Relaxed structures from a DFT study of the O vacancy at the I1 stacking fault on (0001) in ZnO (P63mc)

They can include metastable forms and reference structures, such as a clean host or a free molecule. Learned potentials proposed many of the starting structures, and made any amorphous part.

A guest at one site (O107Zn108), relaxed in r2SCAN:
215
Lattice="9.7068 -5.6042 0 0 11.2085 0 -1.6178 0.934 23.4646" pbc="T T T"
Zn 4.853 -2.801 0.005
Zn 8.101 -2.799 0.004
Zn 0.008 0.01 0.004
Zn 3.227 0.01 0.004
Zn 4.841 2.805 0.004
Zn 8.089 2.803 0.005
Zn 0.004 5.593 0.004
Zn 3.231 5.593 0.004
Zn 1.618 2.803 0.248
O 4.853 -2.801 1.983
O 8.151 -2.813 1.983
O 6.472 0 1.973
O 0.021 0.061 1.982
O 3.215 0.06 1.982
O 4.791 2.791 1.982
O 8.089 2.803 1.983
O 0.041 5.557 1.983
O 3.194 5.557 1.983
O 6.47 5.604 1.973
O 1.618 8.408 1.973
Zn 0.182 1.974 2.527
Zn 3.053 1.974 2.527
Zn 1.618 4.461 2.527
Zn 6.502 -3.727 2.593
Zn 1.618 -0.93 2.597
Zn 4.83 -0.911 2.593
Zn 8.091 -0.935 2.597
Zn 6.44 1.878 2.593
Zn 4.851 4.669 2.597
Zn 8.112 4.693 2.593
Zn 0.008 7.442 2.593
Zn 3.228 7.442 2.593
O 0.024 1.883 4.514
O 3.212 1.883 4.513
O 1.618 4.643 4.514
O 6.477 -3.734 4.569
O 1.618 -0.934 4.571
O 4.85 -0.929 4.569
O 8.089 -0.933 4.571
O 6.466 1.87 4.569
O 4.854 4.671 4.571
O 8.093 4.675 4.569
O 0.002 7.467 4.569
O 3.234 7.467 4.569
Zn 4.854 -2.802 5.19
Zn 8.107 -2.809 5.175
Zn 0.003 0.02 5.175
Zn 3.234 0.02 5.175
Zn 6.472 0.001 5.197
Zn 1.618 2.803 5.224
Zn 4.836 2.795 5.175
Zn 8.089 2.803 5.19
Zn 0.016 5.593 5.175
Zn 3.22 5.593 5.175
Zn 6.471 5.605 5.197
Zn 1.618 8.407 5.197
O 4.854 -2.802 7.171
O 8.096 -2.805 7.159
O 0.001 0.008 7.159
O 3.235 0.008 7.159
O 6.472 0 7.176
O 1.618 2.802 7.186
O 4.847 2.799 7.159
O 8.089 2.802 7.171
O 0.007 5.6 7.159
O 3.23 5.6 7.159
O 6.471 5.604 7.176
O 1.618 8.407 7.176
Zn 6.475 -3.733 7.797
Zn 1.618 -0.929 7.793
Zn 4.849 -0.933 7.797
Zn 8.093 -0.936 7.793
Zn -0.003 1.866 7.812
Zn 3.24 1.866 7.813
Zn 6.468 1.872 7.797
Zn 1.618 4.675 7.812
Zn 4.85 4.668 7.793
Zn 8.094 4.672 7.797
Zn -0.001 7.468 7.797
Zn 3.237 7.468 7.797
O 6.473 -3.735 9.778
O 1.619 -0.932 9.775
O 4.852 -0.934 9.778
O 8.091 -0.934 9.775
O 0 1.868 9.788
O 3.237 1.868 9.788
O 6.471 1.87 9.778
O 1.618 4.671 9.788
O 4.853 4.669 9.775
O 8.092 4.671 9.778
O 0 7.471 9.778
O 3.237 7.47 9.778
Zn 4.854 -2.802 10.411
Zn 8.088 -2.8 10.416
Zn 3.236 -0.002 10.418
Zn 6.471 0 10.408
Zn 1.619 2.802 10.42
Zn 4.856 2.804 10.418
Zn 8.09 2.803 10.411
Zn -0.002 5.605 10.416
Zn 3.239 5.605 10.416
Zn 6.472 5.604 10.409
Zn 1.618 8.407 10.409
Zn 0.002 11.206 10.416
O 4.853 -2.803 12.398
O 8.088 -2.802 12.4
O 0.001 -0.001 12.401
O 3.236 -0.001 12.402
O 6.471 0.001 12.394
O 1.619 2.802 12.403
O 4.855 2.802 12.402
O 8.09 2.803 12.398
O 0 5.605 12.4
O 3.237 5.605 12.401
O 6.471 5.604 12.396
O 1.618 8.407 12.396
Zn 8.089 -4.671 13.031
Zn 6.47 -1.866 13.031
Zn 1.618 0.933 13.034
Zn 4.855 0.934 13.034
Zn 8.087 0.935 13.031
Zn 0 3.737 13.032
Zn 3.237 3.737 13.034
Zn 6.473 3.737 13.033
Zn 1.619 6.539 13.031
Zn 4.855 6.539 13.034
Zn 0.001 9.339 13.034
Zn 3.236 9.339 13.033
O 8.089 -4.671 15.011
O 3.236 -1.868 15.014
O 6.47 -1.867 15.01
O 1.617 0.933 15.013
O 4.854 0.934 15.015
O 8.087 0.934 15.01
O 0 3.736 15.011
O 3.236 3.737 15.013
O 6.472 3.737 15.014
O 1.619 6.539 15.011
O 4.854 6.538 15.015
O 0 9.34 15.015
Zn 4.855 -2.801 15.646
Zn 8.088 -2.802 15.64
Zn -0.001 0.001 15.648
Zn 3.235 0 15.646
Zn 6.472 0 15.648
Zn 1.618 2.802 15.642
Zn 4.853 2.803 15.646
Zn 8.089 2.801 15.646
Zn 0 5.605 15.64
Zn 3.235 5.605 15.648
Zn 6.473 5.605 15.646
Zn 1.618 8.405 15.646
O 4.856 -2.8 17.626
O 8.088 -2.802 17.619
O 0 0.003 17.629
O 3.233 0.002 17.627
O 6.473 -0.001 17.629
O 1.618 2.803 17.62
O 4.851 2.804 17.627
O 8.089 2.799 17.626
O 0 5.605 17.618
O 3.233 5.604 17.629
O 6.474 5.606 17.627
O 1.618 8.404 17.627
Zn 0 3.737 18.249
Zn 8.09 -4.664 18.263
Zn 3.236 -1.868 18.254
Zn 6.477 -1.87 18.263
Zn 1.617 0.94 18.262
Zn 4.853 0.934 18.253
Zn 8.094 0.931 18.263
Zn 3.23 3.734 18.262
Zn 6.471 3.737 18.254
Zn 1.613 6.535 18.263
Zn 4.853 6.539 18.253
Zn 0 9.341 18.253
O 8.089 -4.656 20.244
O 3.235 -1.868 20.235
O 6.483 -1.873 20.244
O 1.617 0.948 20.244
O 4.854 0.934 20.234
O 8.1 0.927 20.244
O -0.001 3.737 20.222
O 3.223 3.731 20.244
O 6.471 3.737 20.235
O 1.606 6.531 20.244
O 4.852 6.538 20.234
O 0 9.342 20.234
Zn 4.857 -2.8 20.861
Zn 8.109 -2.79 20.898
Zn 0 0.003 20.86
Zn 3.232 0.003 20.861
Zn 6.473 0 20.86
Zn 1.597 2.814 20.898
Zn 4.849 2.804 20.861
Zn 8.089 2.799 20.861
Zn 0 5.581 20.898
Zn 3.233 5.604 20.86
Zn 6.474 5.607 20.861
Zn 1.617 8.403 20.861
O 4.862 -2.794 22.842
O 3.225 0.005 22.842
O 6.468 0.003 22.838
O 4.844 2.81 22.842
O 8.087 2.792 22.842
O 3.239 5.607 22.838
O 6.481 5.609 22.842
O 1.619 8.396 22.842
O 0 11.206 22.838
O -1.571 2.83 22.881
O 1.57 2.83 22.88
O 0 5.55 22.881
Zn 4.85 0.937 23.462
Zn 4.857 6.541 23.462
Zn 0 9.337 23.462

A guest at one site (O107Zn108), relaxed in r2SCAN:
215
Lattice="9.7068 -5.6042 0 0 11.2085 0 -1.6178 0.934 23.4646" pbc="T T T"
O 3.235 0.029 1.907
O 1.641 2.789 1.907
O 4.829 2.789 1.907
O 4.852 -2.796 1.962
O 8.094 -2.803 1.962
O -0.001 0 1.964
O 6.472 0 1.964
O 8.083 2.801 1.962
O 0.004 5.601 1.962
O 3.235 5.606 1.965
O 6.467 5.601 1.962
O 1.619 8.413 1.962
Zn 6.471 -3.735 2.583
Zn 1.633 -0.922 2.568
Zn 4.838 -0.922 2.568
Zn 8.089 -0.933 2.591
Zn 0.017 1.876 2.569
Zn 3.235 1.869 2.618
Zn 6.453 1.876 2.568
Zn 1.62 4.652 2.569
Zn 4.851 4.652 2.568
Zn 8.089 4.671 2.591
Zn 0 7.473 2.583
Zn 3.235 7.473 2.591
O 6.471 -3.736 4.564
O 1.624 -0.929 4.552
O 4.847 -0.929 4.552
O 8.089 -0.933 4.569
O 0.007 1.872 4.552
O 3.236 1.869 4.58
O 6.464 1.872 4.552
O 1.618 4.664 4.552
O 4.853 4.663 4.552
O 8.089 4.671 4.569
O 0 7.473 4.564
O 3.236 7.473 4.569
Zn 4.855 -2.797 5.19
Zn 8.092 -2.805 5.19
Zn 0.004 0.003 5.186
Zn 3.236 -0.004 5.206
Zn 6.467 0.003 5.186
Zn 1.614 2.805 5.205
Zn 4.857 2.805 5.206
Zn 8.085 2.799 5.19
Zn 0.004 5.604 5.19
Zn 3.236 5.601 5.186
Zn 6.466 5.604 5.19
Zn 1.617 8.412 5.19
O 4.854 -2.8 7.172
O 8.09 -2.803 7.172
O 0.001 0.001 7.169
O 3.236 0 7.181
O 6.47 0.001 7.169
O 1.618 2.803 7.181
O 4.854 2.803 7.181
O 8.088 2.801 7.172
O 0.002 5.604 7.172
O 3.236 5.604 7.169
O 6.469 5.604 7.172
O 1.617 8.409 7.172
Zn 6.471 -3.736 7.803
Zn 4.856 -0.934 7.809
Zn 8.089 -0.933 7.801
Zn -0.002 1.866 7.807
Zn 3.236 1.868 7.811
Zn 6.473 1.866 7.809
Zn 1.619 4.673 7.807
Zn 4.853 4.673 7.809
Zn 8.089 4.671 7.801
Zn 0 7.473 7.803
Zn 3.236 7.473 7.801
Zn 1.615 10.274 7.809
O 6.471 -3.736 9.784
O 1.618 -0.934 9.788
O 4.855 -0.934 9.788
O 8.089 -0.933 9.782
O -0.001 1.868 9.786
O 3.236 1.868 9.789
O 6.473 1.867 9.788
O 1.618 4.672 9.786
O 4.854 4.671 9.788
O 8.089 4.67 9.783
O 0.001 7.474 9.784
O 3.236 7.473 9.783
Zn 4.853 -2.803 10.42
Zn 8.088 -2.801 10.418
Zn -0.001 0 10.42
Zn 3.237 -0.001 10.421
Zn 6.473 0 10.423
Zn 1.617 2.803 10.418
Zn 4.855 2.802 10.421
Zn 8.09 2.803 10.42
Zn -0.001 5.606 10.418
Zn 3.236 5.606 10.42
Zn 6.473 5.605 10.421
Zn 1.618 8.406 10.421
O 4.853 -2.802 12.406
O 8.088 -2.802 12.403
O -0.001 0 12.404
O 3.237 0 12.405
O 6.472 0 12.409
O 1.618 2.803 12.403
O 4.855 2.802 12.405
O 8.09 2.803 12.406
O 0 5.606 12.403
O 3.235 5.606 12.404
O 6.472 5.605 12.407
O 1.618 8.406 12.407
Zn 8.09 -4.669 13.041
Zn 3.236 -1.867 13.039
Zn 6.472 -1.869 13.039
Zn 1.618 0.934 13.034
Zn 4.853 0.935 13.042
Zn 8.091 0.934 13.039
Zn -0.001 3.737 13.034
Zn 3.236 3.737 13.034
Zn 6.471 3.736 13.039
Zn 1.617 6.537 13.041
Zn 4.853 6.538 13.039
Zn 0.001 9.342 13.039
O 8.091 -4.668 15.022
O 3.236 -1.865 15.02
O 6.474 -1.87 15.02
O 1.618 0.934 15.012
O 4.851 0.935 15.023
O 8.092 0.933 15.02
O 0 3.737 15.012
O 3.236 3.737 15.012
O 6.469 3.735 15.02
O 1.618 6.536 15.022
O 4.851 6.537 15.02
O 0 9.344 15.02
Zn 4.854 -2.802 15.647
Zn 6.471 0 15.647
Zn 1.618 2.803 15.642
Zn 8.089 2.802 15.647
Zn 6.472 5.605 15.647
Zn 1.618 8.406 15.647
Zn 8.095 -2.799 15.656
Zn 0.005 0.004 15.656
Zn 3.231 0.004 15.656
Zn 4.848 2.805 15.656
Zn 0.001 5.599 15.656
Zn 3.235 5.599 15.656
O 4.854 -2.802 17.628
O 8.101 -2.796 17.637
O 0.011 0.008 17.637
O 3.225 0.008 17.637
O 6.471 0.001 17.627
O 1.618 2.803 17.615
O 4.842 2.809 17.637
O 8.089 2.803 17.628
O 0.001 5.591 17.637
O 3.235 5.592 17.637
O 6.472 5.605 17.627
O 1.618 8.406 17.627
Zn 8.091 -4.669 18.254
Zn 3.235 -1.864 18.255
Zn 6.475 -1.869 18.255
Zn 4.852 0.936 18.253
Zn 8.092 0.932 18.255
Zn 1.618 0.958 18.291
Zn 0.02 3.725 18.291
Zn 3.216 3.725 18.291
Zn 6.468 3.735 18.255
Zn 1.618 6.537 18.254
Zn 4.851 6.536 18.255
Zn 0.001 9.345 18.255
O 3.237 -1.856 20.235
O 6.48 -1.874 20.235
O 4.856 0.933 20.232
O 8.099 0.93 20.235
O 6.462 3.73 20.235
O 1.618 6.542 20.232
O 4.843 6.535 20.235
O 8.086 6.537 20.232
O -0.002 9.352 20.235
O 1.618 0.989 20.274
O 0.047 3.71 20.274
O 3.188 3.71 20.273
Zn 4.853 -2.801 20.863
Zn 8.101 -2.804 20.862
Zn 0.004 0.012 20.862
Zn 3.231 0.012 20.862
Zn 6.474 -0.001 20.855
Zn 4.841 2.801 20.862
Zn 8.089 2.803 20.863
Zn 0.008 5.595 20.862
Zn 3.227 5.595 20.862
Zn 6.468 5.603 20.855
Zn 1.618 8.411 20.855
Zn 1.618 2.803 21.104
O 4.853 -2.801 22.841
O 0.041 0.049 22.841
O 3.194 0.049 22.84
O 6.47 0.001 22.831
O -1.556 2.815 22.841
O 4.791 2.815 22.84
O 8.089 2.803 22.841
O 0.02 5.545 22.841
O 3.214 5.545 22.841
O 6.472 5.605 22.831
O 1.617 8.406 22.831
Zn 1.618 1.145 23.385
Zn 0.182 3.632 23.386
Zn 3.052 3.631 23.385
Zn 6.502 -1.876 23.451
Zn 3.227 -1.836 23.451
Zn -1.616 0.936 23.455
Zn 4.851 0.936 23.455
Zn 6.44 3.728 23.451
Zn -1.595 6.517 23.451
Zn 1.618 6.536 23.455
Zn 4.83 6.516 23.451
Zn 0.008 9.373 23.451
